Relaxed point defects in YGe2 (Cmmm)

Each is one defect in a periodic cell, named by the atoms that it adds and removes. Nearby atoms may have rearranged, and its site needn't be the most stable one. Unless it was free, the lattice is the bulk crystal's, which may come from another functional.

As in place of one Ge atom (AsGe71Y36), relaxed in r2SCAN:
108
Lattice="0 0 11.8693 -12.1729 0 0 30.4322 -15.9552 0" pbc="T T T"
Y 16.234 -13.701 0.002
Y 20.29 -13.742 0.032
Y 24.348 -13.704 0
Ge 14.203 -11.235 0.011
Ge 6.089 -8.702 0.003
Ge 10.144 -8.706 0.003
Ge 14.204 -8.71 0.004
Ge 12.175 -7.25 0.003
Ge 4.058 -7.247 0.003
Ge 8.118 -7.242 0.004
Ge 8.117 -4.717 0.012
Y -2.025 -2.252 0.002
Y -6.085 -2.248 -0.001
Y 2.031 -2.212 0.032
Ge 14.203 -12.803 1.98
Ge 18.252 -12.719 1.98
Ge 22.331 -12.727 1.979
Y 8.118 -9.968 1.979
Y 12.169 -9.991 1.979
Y 16.239 -9.99 1.979
Y 2.031 -5.985 1.979
Y 6.083 -5.961 1.979
Y 10.152 -5.962 1.979
Ge -0.008 -3.233 1.979
Ge 4.072 -3.225 1.979
Ge -4.056 -3.148 1.98
As -10.14 0.001 2
Ge -6.08 0.001 1.973
Ge -2.031 0.001 1.973
Y 20.29 -13.722 3.934
Y 2.031 -2.232 3.934
Y 16.237 -13.709 3.955
Y 24.345 -13.712 3.957
Ge 10.143 -11.221 3.974
Ge 14.204 -11.246 3.951
Ge 18.266 -11.219 3.977
Ge 6.093 -8.695 3.956
Ge 10.14 -8.698 3.956
Ge 14.204 -8.723 3.956
Ge 4.054 -7.254 3.957
Ge 12.18 -7.257 3.956
Ge 8.118 -7.229 3.955
Ge 0.007 -4.733 3.977
Ge 4.057 -4.731 3.974
Ge 8.117 -4.706 3.951
Y -6.088 -2.24 3.957
Y -2.022 -2.243 3.955
Ge -8.097 0.001 3.985
Ge -4.052 0.001 3.955
Ge -0.015 0.001 3.988
Ge 28.384 -15.953 5.941
Ge 14.205 -12.775 5.936
Ge 18.267 -12.792 5.934
Ge 22.313 -12.787 5.935
Y 8.118 -9.976 5.94
Y 12.175 -9.976 5.937
Y 16.233 -9.977 5.937
Y 2.031 -5.977 5.94
Y 6.089 -5.976 5.937
Y 10.146 -5.975 5.937
Ge -4.055 -3.178 5.936
Ge 0.008 -3.161 5.935
Ge 4.054 -3.166 5.935
Ge -10.143 0.001 5.917
Ge -6.066 0.002 5.947
Ge 26.371 -15.953 7.903
Ge 30.416 -15.954 7.912
Y 16.229 -13.704 7.915
Y 20.291 -13.727 7.91
Y 24.351 -13.698 7.915
Ge 18.267 -11.25 7.918
Ge 10.141 -11.244 7.918
Ge 14.206 -11.218 7.91
Ge 6.083 -8.722 7.914
Ge 10.153 -8.714 7.914
Ge 14.202 -8.689 7.914
Ge 8.116 -7.264 7.914
Ge 4.067 -7.239 7.914
Ge 12.169 -7.232 7.914
Ge 0.007 -4.703 7.918
Ge 4.055 -4.709 7.918
Ge 8.12 -4.735 7.91
Y -6.081 -2.254 7.915
Y -2.031 -2.247 7.915
Y 2.032 -2.226 7.91
Ge -8.09 0.002 7.912
Ge 24.36 -15.954 9.887
Ge 28.391 -15.953 9.894
Ge 14.204 -12.758 9.892
Ge 18.273 -12.807 9.895
Ge 22.308 -12.802 9.895
Y 8.118 -9.978 9.889
Y 12.175 -9.975 9.891
Y 16.233 -9.976 9.892
Y 2.031 -5.975 9.888
Y 6.089 -5.978 9.892
Y 10.146 -5.977 9.892
Ge -4.055 -3.195 9.891
Ge 4.049 -3.151 9.894
Ge 0.013 -3.146 9.894
Ge -10.144 0.001 9.9
Ge 18.272 -11.226 11.849
Ge 0.012 -4.726 11.848
Ge -8.073 0.001 11.828
Ge -0.039 0.001 11.823
Ge 10.138 -11.229 11.851
Ge 4.052 -4.724 11.851
Ge -4.052 0.002 11.866

Au in place of one Y atom (AuGe72Y35), relaxed in r2SCAN:
108
Lattice="0 0 11.8693 -12.1729 0 0 30.4322 -15.9552 0" pbc="T T T"
Ge 10.149 -11.239 0.015
Ge 14.197 -11.239 0.015
Ge 6.086 -8.634 0.071
Ge 4.064 -7.185 0.082
Ge 8.109 -7.185 0.082
Ge 4.021 -4.624 0.368
Ge 8.152 -4.624 0.368
Ge 20.165 -15.925 1.978
Ge 24.346 -15.877 1.978
Ge 28.526 -15.925 1.978
Ge 14.2 -12.818 1.978
Ge 22.318 -12.818 1.978
Ge 18.259 -12.649 1.978
Y 12.173 -9.951 1.978
Y 8.13 -9.928 1.978
Y 16.216 -9.928 1.978
Y 1.935 -6.143 1.978
Y 10.238 -6.143 1.978
Au 6.086 -4.559 1.978
Ge 0 -3.284 1.978
Ge -8.164 -1.68 1.978
Ge -4.009 -1.68 1.978
Ge 4.021 -4.624 3.589
Ge 8.152 -4.624 3.589
Ge 10.149 -11.239 3.941
Ge 14.197 -11.239 3.941
Ge 6.086 -8.634 3.885
Ge 4.064 -7.185 3.874
Ge 8.109 -7.185 3.874
Y 16.253 -13.7 3.961
Y 20.266 -13.7 3.961
Y 24.346 -13.712 3.992
Ge 18.259 -11.156 3.993
Ge 10.091 -8.704 4.003
Ge 14.255 -8.704 4.003
Ge 12.173 -7.351 4.007
Ge 0 -4.821 3.987
Y -2.015 -2.346 4.014
Y 2.015 -2.346 4.014
Ge 0 -0.083 3.992
Ge 22.284 -15.909 4.132
Ge 26.408 -15.909 4.132
Y -6.086 -2.25 4.051
Ge 14.218 -12.784 5.93
Ge 18.259 -12.794 5.926
Ge 22.301 -12.784 5.93
Y 8.12 -10.015 5.947
Y 12.173 -10.032 5.938
Y 16.225 -10.015 5.947
Y 2.042 -6.064 5.942
Y 6.086 -6.078 5.872
Y 10.131 -6.064 5.942
Ge -4.077 -3.517 5.852
Ge 4.077 -3.517 5.852
Ge 0 -3.241 5.966
Ge -10.169 -0.08 5.951
Ge -6.086 -0.078 5.994
Ge -2.004 -0.08 5.951
Y 16.237 -13.773 7.913
Y 20.282 -13.773 7.913
Y 24.346 -13.75 7.913
Ge 10.137 -11.268 7.913
Ge 14.209 -11.268 7.913
Ge 18.259 -11.301 7.913
Ge 6.086 -8.785 7.913
Ge 10.17 -8.743 7.913
Ge 14.175 -8.743 7.913
Ge 4.07 -7.353 7.913
Ge 8.103 -7.353 7.913
Ge 12.173 -7.271 7.913
Ge 4.089 -4.878 7.913
Ge 8.084 -4.878 7.913
Ge 0 -4.777 7.913
Y -6.086 -2.38 7.913
Y -2.097 -2.352 7.913
Y 2.097 -2.352 7.913
Ge -8.114 -0.073 7.913
Ge -4.059 -0.073 7.913
Ge 0 -0.091 7.913
Ge -6.086 -0.078 9.832
Ge 14.218 -12.784 9.896
Ge 18.259 -12.794 9.9
Ge 22.301 -12.784 9.896
Y 8.12 -10.015 9.879
Y 12.173 -10.032 9.888
Y 16.225 -10.015 9.879
Y 2.042 -6.064 9.884
Y 10.131 -6.064 9.884
Ge 0 -3.241 9.86
Ge -10.169 -0.08 9.875
Ge -2.004 -0.08 9.875
Y 6.086 -6.078 9.954
Ge -4.077 -3.517 9.974
Ge 4.077 -3.517 9.974
Ge 22.284 -15.909 11.693
Ge 26.408 -15.909 11.693
Y 24.346 -13.712 11.834
Ge 18.259 -11.156 11.833
Ge 10.091 -8.704 11.823
Ge 14.255 -8.704 11.823
Ge 12.173 -7.351 11.818
Ge 0 -4.821 11.839
Y -2.015 -2.346 11.811
Y 2.015 -2.346 11.811
Y -6.086 -2.25 11.775
Ge 0 -0.083 11.834
Y 16.253 -13.7 11.865
Y 20.266 -13.7 11.865

Au in place of one Ge atom (AuGe71Y36), relaxed in r2SCAN:
108
Lattice="0 0 11.8693 -12.1729 0 0 30.4322 -15.9552 0" pbc="T T T"
Ge 18.261 -15.953 0.001
Ge 22.318 -15.953 0.001
Ge 26.379 -15.953 0.001
Y 16.251 -13.68 0.001
Y 20.271 -13.682 0.001
Y 24.348 -13.703 0.001
Ge 10.137 -11.226 0.001
Ge 14.211 -11.225 0.001
Ge 18.26 -11.112 0.001
Ge 10.196 -8.702 0.002
Ge 14.156 -8.7 0.002
Au 6.09 -8.605 0.003
Ge 4.008 -7.296 0
Ge 12.176 -7.229 0
Ge 4.061 -4.789 0.001
Ge 8.116 -4.789 0.001
Ge 0.002 -4.711 0.001
Y -6.084 -2.264 0
Y -2.042 -2.26 0.001
Y 2.047 -2.26 0.001
Ge 20.286 -15.95 1.968
Ge 28.408 -15.95 1.967
Ge 14.205 -12.768 1.983
Ge 22.318 -12.769 1.983
Ge 18.262 -12.665 1.956
Y 8.16 -9.995 1.993
Y 12.175 -9.994 1.986
Y 16.192 -9.995 1.993
Y 2.027 -5.981 1.981
Y 6.089 -5.969 1.988
Y 10.152 -5.981 1.981
Ge -4.055 -3.228 1.973
Ge 0.003 -3.174 1.979
Ge 4.06 -3.227 1.973
Ge -6.085 -0.008 1.962
Y 16.249 -13.707 3.944
Y 20.274 -13.707 3.945
Y 24.348 -13.725 3.947
Ge 6.09 -8.675 3.899
Ge 4.042 -7.243 3.946
Ge 8.138 -7.242 3.946
Y -6.084 -2.24 3.947
Y -2.031 -2.242 3.949
Y 2.035 -2.243 3.949
Ge -12.17 0.001 3.947
Ge -8.123 -0.001 3.948
Ge -4.046 -0.001 3.949
Ge 10.149 -11.246 3.979
Ge 14.201 -11.245 3.98
Ge 18.261 -11.19 3.967
Ge 10.155 -8.719 3.955
Ge 14.196 -8.719 3.954
Ge 12.175 -7.249 3.953
Ge 0.002 -4.721 3.963
Ge 4.065 -4.722 3.976
Ge 8.112 -4.721 3.977
Ge 20.29 -15.95 5.935
Ge 28.404 -15.95 5.935
Ge 14.209 -12.822 5.936
Ge 22.315 -12.822 5.936
Ge 18.262 -12.745 5.936
Y 12.175 -9.979 5.936
Y 8.11 -9.927 5.936
Y 16.241 -9.926 5.936
Y 2.03 -5.999 5.935
Y 6.089 -6.032 5.935
Y 10.149 -5.998 5.935
Ge 0.002 -3.17 5.935
Ge -4.056 -3.146 5.935
Ge 4.061 -3.149 5.935
Ge -6.085 -0.006 5.936
Y 16.249 -13.708 7.927
Y 20.274 -13.707 7.926
Y 24.348 -13.725 7.924
Ge 10.148 -11.246 7.892
Ge 14.201 -11.245 7.892
Ge 18.261 -11.191 7.904
Ge 10.155 -8.719 7.919
Ge 14.196 -8.718 7.919
Ge 4.042 -7.244 7.923
Ge 8.138 -7.243 7.922
Ge 12.175 -7.248 7.915
Ge 0.003 -4.72 7.908
Ge 4.064 -4.723 7.894
Ge 8.113 -4.722 7.893
Y -6.084 -2.241 7.925
Y -2.031 -2.242 7.922
Y 2.035 -2.242 7.922
Ge -12.17 0.001 7.924
Ge -8.122 -0.001 7.923
Ge -4.047 -0.001 7.922
Ge 6.09 -8.676 7.975
Ge 20.286 -15.95 9.904
Ge 28.408 -15.95 9.904
Ge 14.206 -12.768 9.888
Ge 22.317 -12.769 9.888
Ge 18.262 -12.666 9.915
Y 8.16 -9.995 9.879
Y 12.175 -9.995 9.886
Y 16.192 -9.996 9.879
Y 2.027 -5.982 9.889
Y 6.089 -5.969 9.881
Y 10.152 -5.981 9.889
Ge -4.054 -3.229 9.898
Ge 0.003 -3.174 9.892
Ge 4.06 -3.229 9.898
Ge -6.085 -0.008 9.909
Ge 8.172 -7.296 11.867

In in place of one Y atom (Ge72InY35), relaxed in r2SCAN:
108
Lattice="0 0 11.8693 -12.1729 0 0 30.4322 -15.9552 0" pbc="T T T"
Y 16.226 -13.706 0.002
Y 20.297 -13.706 0.003
Y 24.349 -13.709 0.009
Ge 6.093 -8.747 0.022
Ge 3.971 -4.678 0.025
Ge 8.202 -4.676 0.028
Ge -8.107 -0.005 0.006
Ge -4.06 -0.005 0.007
Ge 4.086 -7.261 0.083
Ge 8.097 -7.259 0.083
Ge 20.28 -15.937 1.979
Ge 28.419 -15.936 1.979
Ge 18.261 -12.766 1.979
Ge 14.199 -12.743 1.979
Ge 22.327 -12.747 1.979
Y 8.126 -9.985 1.979
Y 16.226 -9.984 1.98
Y 12.174 -9.921 1.98
Y 1.999 -6.008 1.979
Y 10.181 -6.002 1.979
In 6.087 -5.677 1.98
Ge 0.004 -3.204 1.979
Ge -4.011 -3.013 1.98
Ge 4.015 -3.017 1.98
Ge -6.087 -0.001 1.979
Y 24.349 -13.708 3.95
Ge 6.093 -8.748 3.939
Ge 4.086 -7.262 3.871
Ge 8.093 -7.255 3.867
Ge 3.972 -4.678 3.935
Ge 8.202 -4.671 3.934
Ge 18.263 -15.938 3.965
Y 16.226 -13.706 3.956
Y 20.297 -13.704 3.956
Ge 10.153 -11.22 3.965
Ge 14.198 -11.217 3.965
Ge 18.26 -11.241 3.974
Ge 10.122 -8.699 3.994
Ge 14.224 -8.697 3.994
Ge 12.172 -7.278 3.971
Ge 0.005 -4.74 3.963
Y -6.085 -2.258 3.969
Y -1.994 -2.217 3.973
Y 2.001 -2.216 3.974
Ge -8.107 -0.004 3.953
Ge -4.06 -0.004 3.952
Ge 20.291 -15.944 5.941
Ge 28.402 -15.946 5.941
Ge 14.198 -12.781 5.933
Ge 18.261 -12.802 5.937
Ge 22.326 -12.785 5.932
Y 8.12 -10.011 5.949
Y 12.174 -10.003 5.947
Y 16.231 -10.007 5.949
Y 2.029 -6.007 5.941
Y 6.09 -5.962 5.893
Y 10.146 -6.001 5.939
Ge -4.041 -3.198 5.938
Ge 0.003 -3.214 5.946
Ge 4.047 -3.203 5.938
Ge -6.085 -0.006 5.936
Ge 18.262 -15.95 7.913
Y 16.227 -13.715 7.914
Y 20.296 -13.714 7.914
Y 24.349 -13.721 7.914
Ge 10.147 -11.254 7.914
Ge 18.261 -11.253 7.914
Ge 14.204 -11.25 7.914
Ge 6.091 -8.727 7.914
Ge 10.141 -8.731 7.915
Ge 14.206 -8.727 7.914
Ge 4.079 -7.265 7.913
Ge 8.101 -7.262 7.911
Ge 12.171 -7.268 7.913
Ge 0.003 -4.753 7.913
Ge 4.052 -4.744 7.912
Ge 8.125 -4.74 7.912
Y -6.084 -2.258 7.915
Y -2.019 -2.233 7.914
Y 2.025 -2.231 7.914
Ge -8.104 -0.004 7.914
Ge -4.065 -0.004 7.914
Ge 20.29 -15.945 9.886
Ge 28.403 -15.946 9.887
Ge 14.198 -12.78 9.896
Ge 18.261 -12.801 9.891
Ge 22.326 -12.787 9.896
Y 8.121 -10.012 9.878
Y 12.175 -10.003 9.881
Y 16.231 -10.006 9.879
Y 2.029 -6.006 9.885
Y 6.09 -5.963 9.931
Y 10.146 -6.001 9.886
Ge -4.042 -3.207 9.89
Ge 0.004 -3.216 9.881
Ge 4.047 -3.207 9.889
Ge -6.085 -0.007 9.893
Ge 10.125 -8.701 11.836
Ge 14.224 -8.696 11.836
Ge 18.261 -15.939 11.863
Ge 10.153 -11.221 11.862
Ge 14.198 -11.216 11.863
Ge 18.26 -11.24 11.854
Ge 12.172 -7.277 11.854
Ge 0.005 -4.74 11.865
Y -6.085 -2.26 11.859
Y -1.995 -2.219 11.853
Y 2.001 -2.217 11.853

In in place of one Ge atom (Ge71InY36), relaxed in r2SCAN:
108
Lattice="0 0 11.8693 -12.1729 0 0 30.4322 -15.9552 0" pbc="T T T"
Y 24.346 -13.686 0.016
Ge 10.151 -11.197 0.041
Ge 14.2 -11.176 0.012
Ge 4.061 -4.756 0.041
Ge 8.111 -4.777 0.009
Y -6.087 -2.267 0.015
Ge 18.25 -11.446 0.331
Ge -0.012 -4.509 0.333
In 20.522 -15.951 1.979
Ge 28.292 -15.953 1.979
Ge 18.297 -13.907 1.979
Ge 14.23 -12.753 1.979
Ge 22.265 -12.844 1.979
Y 8.155 -9.885 1.979
Y 12.176 -9.892 1.979
Y 16.182 -9.864 1.979
Y 2.069 -6.071 1.979
Y 6.089 -6.057 1.979
Y 10.093 -6.091 1.979
Ge -4.031 -3.202 1.979
Ge 4.004 -3.108 1.979
Ge 0.033 -2.021 1.979
Ge -6.046 0.001 1.978
Ge 18.25 -11.446 3.627
Ge -0.012 -4.51 3.625
Y 24.346 -13.688 3.942
Ge 10.151 -11.197 3.917
Ge 14.2 -11.176 3.947
Ge 4.061 -4.755 3.917
Ge 8.11 -4.777 3.949
Y -6.087 -2.266 3.943
Y 16.213 -13.706 4.019
Ge 6.082 -8.877 3.969
Ge 10.193 -8.65 3.988
Ge 14.155 -8.632 3.988
Ge 4.109 -7.303 3.988
Ge 8.067 -7.32 3.988
Ge 12.168 -7.077 3.969
Y -2.047 -2.25 4.02
Ge -4.087 0 3.989
Y 20.3 -13.644 4.105
Y 2.037 -2.31 4.102
Ge -8.1 0 4.114
Ge 18.272 -15.953 4.154
Ge 24.372 -15.953 5.942
Ge 14.189 -12.739 5.925
Ge 22.353 -12.69 5.942
Ge 18.243 -12.543 5.904
Y 8.104 -9.974 5.917
Y 12.176 -9.966 5.933
Y 16.243 -9.986 5.916
Y 2.017 -5.98 5.917
Y 6.088 -5.985 5.933
Y 10.156 -5.968 5.916
Ge -0.017 -3.413 5.903
Ge 4.091 -3.261 5.942
Ge -4.072 -3.212 5.927
Ge -10.098 0 6.007
Ge -2.059 0 5.975
Ge 22.309 -15.954 7.914
Ge 26.386 -15.954 7.914
Y 16.265 -13.678 7.914
Y 20.26 -13.65 7.913
Y 24.351 -13.706 7.914
Ge 10.154 -11.188 7.913
Ge 14.207 -11.247 7.913
Ge 18.254 -11.109 7.914
Ge 10.116 -8.692 7.914
Ge 14.223 -8.748 7.914
Ge 6.096 -8.618 7.914
Ge 4.029 -7.258 7.914
Ge 12.184 -7.334 7.914
Ge 8.135 -7.204 7.914
Ge -0.008 -4.844 7.914
Ge 4.065 -4.763 7.914
Ge 8.118 -4.706 7.914
Y -1.995 -2.276 7.914
Y 1.998 -2.304 7.913
Y -6.083 -2.245 7.914
Ge -12.163 0.001 7.914
Ge -10.098 0 9.82
Ge 24.372 -15.953 9.886
Ge 14.189 -12.738 9.902
Ge 22.352 -12.689 9.885
Ge 18.243 -12.544 9.923
Y 8.104 -9.974 9.91
Y 12.176 -9.966 9.895
Y 16.243 -9.986 9.911
Y 2.017 -5.981 9.911
Y 6.088 -5.985 9.895
Y 10.156 -5.968 9.911
Ge -0.017 -3.412 9.924
Ge 4.09 -3.261 9.886
Ge -4.072 -3.212 9.901
Ge -2.059 0 9.852
Ge 18.272 -15.953 11.674
Y 20.3 -13.644 11.723
Y 2.037 -2.31 11.726
Ge -8.099 0 11.715
Y 16.213 -13.705 11.808
Ge 10.193 -8.649 11.84
Ge 14.155 -8.632 11.839
Ge 4.108 -7.303 11.84
Ge 8.067 -7.32 11.839
Y -2.047 -2.249 11.808
Ge -4.087 0 11.838
Ge 6.082 -8.877 11.859
Ge 12.168 -7.077 11.858

Al in place of one Y atom (AlGe72Y35), relaxed in r2SCAN:
108
Lattice="0 0 11.8693 -12.1729 0 0 30.4322 -15.9552 0" pbc="T T T"
Ge 26.351 -15.908 0.037
Y 24.355 -13.638 0.012
Ge 6.145 -8.681 0.007
Ge 10.172 -8.696 0.006
Ge 4.032 -7.333 0
Ge 8.177 -7.194 0.014
Ge 12.196 -7.234 0.002
Ge 0.018 -4.716 0.006
Al -6.552 -1.986 0.764
Y 6.118 -6.065 1.943
Ge -4.177 -3.4 1.878
Ge -2.028 -0.044 1.934
Ge 24.441 -15.858 2.035
Ge 14.243 -12.764 1.965
Ge 18.281 -12.79 1.959
Ge 22.317 -12.756 1.966
Y 8.143 -9.979 1.974
Y 12.192 -10.003 1.968
Y 16.243 -9.992 1.961
Y 2.038 -5.984 1.964
Y 10.165 -5.989 1.955
Ge 3.961 -3.421 1.979
Ge -0.028 -3.111 1.956
Ge -10.146 -0.024 1.97
Y 16.256 -13.76 3.937
Y 20.305 -13.719 3.946
Ge 18.27 -11.252 3.937
Ge 10.143 -11.219 3.947
Ge 14.244 -11.226 3.945
Ge 14.184 -8.697 3.947
Ge 4.067 -7.294 3.939
Ge 12.189 -7.19 3.934
Ge 8.146 -4.816 3.894
Ge -0.004 -4.668 3.94
Y -2.1 -2.267 3.93
Y 2.049 -2.267 3.943
Ge 0.041 -0.029 3.949
Y 24.355 -13.656 3.966
Ge 6.099 -8.735 3.951
Ge 10.205 -8.699 3.956
Ge 8.142 -7.313 3.956
Ge 4.12 -4.785 4.013
Y -6.061 -2.301 3.953
Ge -8.093 -0.008 3.967
Ge -4.091 -0.01 3.962
Ge 14.243 -12.776 5.92
Ge 18.29 -12.762 5.929
Ge 22.32 -12.746 5.934
Y 8.138 -9.98 5.924
Y 12.193 -9.988 5.929
Y 16.245 -9.968 5.923
Y 2.03 -5.972 5.909
Y 6.133 -5.979 5.943
Y 10.147 -5.954 5.932
Ge -4.056 -3.454 5.94
Ge 4.07 -3.175 5.947
Ge -0.01 -3.122 5.928
Ge -10.148 -0.027 5.902
Ge -6.073 -0.006 5.886
Ge -1.987 -0.03 5.956
Ge 26.435 -15.936 7.83
Y 16.268 -13.701 7.893
Y 20.314 -13.749 7.907
Y 24.374 -13.708 7.863
Ge 14.23 -11.254 7.916
Ge 10.155 -11.224 7.921
Ge 18.287 -11.199 7.901
Ge 6.136 -8.655 7.867
Ge 10.134 -8.679 7.88
Ge 14.209 -8.733 7.891
Ge 4.044 -7.254 7.865
Ge 12.191 -7.264 7.878
Ge 8.154 -7.126 7.87
Ge 0.015 -4.738 7.88
Ge 4.07 -4.732 7.917
Y -2.081 -2.281 7.898
Y 2.053 -2.266 7.934
Y -6.006 -2.239 7.85
Ge -8.07 -0.038 7.908
Ge -0.026 -0.028 7.894
Ge 8.12 -4.585 8.183
Ge -1.978 -0.024 9.846
Ge 24.268 -15.89 9.909
Ge 14.223 -12.837 9.873
Ge 18.295 -12.757 9.873
Ge 22.338 -12.806 9.876
Y 12.182 -9.97 9.873
Y 8.138 -9.912 9.875
Y 16.261 -9.945 9.873
Y 6.075 -6.161 9.869
Y 10.198 -6.071 9.881
Y 2.027 -6.019 9.864
Ge -0.028 -3.209 9.875
Ge 4.224 -3.225 9.919
Ge -10.104 -0.024 9.903
Ge -4.984 -2.124 10.7
Ge 8.066 -4.624 11.573
Ge 22.343 -15.927 11.813
Y 16.279 -13.726 11.843
Ge 14.248 -11.254 11.831
Ge 10.141 -11.22 11.843
Ge 4.146 -4.843 11.804
Y -2.068 -2.264 11.84
Y 2.063 -2.277 11.84
Ge 0.017 -0.032 11.85
Y 20.297 -13.716 11.856
Ge 18.281 -11.215 11.859
Ge 14.176 -8.746 11.86

Al in place of one Ge atom (AlGe71Y36), relaxed in r2SCAN:
108
Lattice="0 0 11.8693 -12.1729 0 0 30.4322 -15.9552 0" pbc="T T T"
Ge 22.315 -15.844 0.026
Ge 26.381 -15.843 0.026
Y 24.348 -13.614 0.023
Ge 10.169 -11.103 0.007
Ge 14.182 -11.103 0.006
Ge 10.128 -8.583 0.018
Ge 14.223 -8.583 0.018
Ge 4.14 -7.221 0.021
Ge 8.038 -7.221 0.021
Ge 12.175 -7.18 0.005
Ge 0.003 -4.663 0
Y 16.195 -13.562 0.083
Y 20.328 -13.562 0.083
Ge 6.089 -8.854 0.059
Y -6.084 -2.181 0.069
Y -2.047 -2.217 0.064
Y 2.052 -2.217 0.064
Y 6.089 -5.894 1.928
Ge 20.64 -15.916 2.041
Ge 28.056 -15.916 2.042
Ge 14.169 -12.562 2.039
Ge 22.355 -12.561 2.039
Ge 18.262 -12.289 1.999
Y 8.125 -9.879 1.968
Y 16.225 -9.879 1.967
Y 12.176 -9.787 2.008
Y 2.04 -5.994 1.989
Y 10.139 -5.993 1.988
Ge 0.002 -3.215 2.03
Ge 24.348 -15.882 2.056
Al 18.261 -14.887 2.065
Ge -4.066 -3.334 2.055
Ge 4.071 -3.333 2.055
Ge 22.329 -15.857 4.006
Ge 26.367 -15.857 4.006
Y 24.348 -13.58 3.995
Y 16.24 -13.474 4.001
Y 20.283 -13.474 4.001
Ge 10.17 -10.934 3.971
Ge 14.181 -10.936 3.972
Ge 18.262 -10.639 3.989
Ge 9.922 -8.411 3.983
Ge 14.427 -8.412 3.983
Ge 4.719 -7.614 3.978
Ge 7.454 -7.617 3.981
Ge 12.175 -7.335 3.972
Ge 4.045 -5.023 3.976
Ge 8.133 -5.024 3.977
Ge 0.003 -4.804 3.978
Y -6.084 -2.271 3.983
Y -2.056 -2.246 3.987
Y 2.061 -2.246 3.986
Ge 0.002 -0.016 4.339
Ge 20.356 -15.83 5.895
Ge 28.34 -15.83 5.895
Ge 14.179 -12.527 5.917
Ge 22.344 -12.526 5.916
Ge 18.262 -12.342 5.906
Y 12.175 -9.779 5.948
Ge -4.053 -3.336 5.894
Ge 4.057 -3.335 5.895
Ge 0.002 -3.21 5.933
Ge 24.348 -15.883 5.99
Y 8.12 -9.871 5.999
Y 16.231 -9.87 5.998
Y 2.038 -5.994 5.963
Y 10.141 -5.993 5.963
Y 6.088 -5.885 6.033
Ge 18.262 -15.915 7.813
Y 16.209 -13.586 7.832
Y 20.315 -13.586 7.832
Ge 22.423 -15.856 7.906
Ge 26.273 -15.855 7.906
Y 24.348 -13.538 7.913
Ge 6.089 -8.802 7.907
Ge 10.132 -8.577 7.945
Ge 14.218 -8.577 7.945
Ge 4.125 -7.21 7.936
Ge 8.053 -7.21 7.936
Y -6.084 -2.265 7.878
Y -2.047 -2.162 7.879
Y 2.052 -2.162 7.879
Ge 10.153 -11.091 7.954
Ge 14.198 -11.091 7.953
Ge 12.176 -7.168 7.953
Ge 0.002 -4.655 7.954
Ge 4.022 -4.664 7.998
Ge 8.155 -4.664 7.998
Ge 18.262 -11.362 8.226
Ge 24.348 -15.878 9.819
Ge 20.409 -15.903 9.914
Ge 28.287 -15.902 9.915
Ge 18.262 -13.96 9.868
Ge 14.222 -12.689 9.907
Ge 22.301 -12.689 9.907
Y 12.176 -9.865 9.916
Y 8.139 -9.808 9.914
Y 16.212 -9.808 9.914
Y 2.044 -5.951 9.916
Y 6.089 -5.989 9.911
Y 10.134 -5.951 9.915
Ge 0.002 -3.071 9.901
Ge -4.052 -3 9.912
Ge 4.057 -3.001 9.912
Ge 18.262 -11.435 11.459
Ge 0.002 -0.046 11.616
Ge 4.044 -4.668 11.826
Ge 8.134 -4.668 11.825
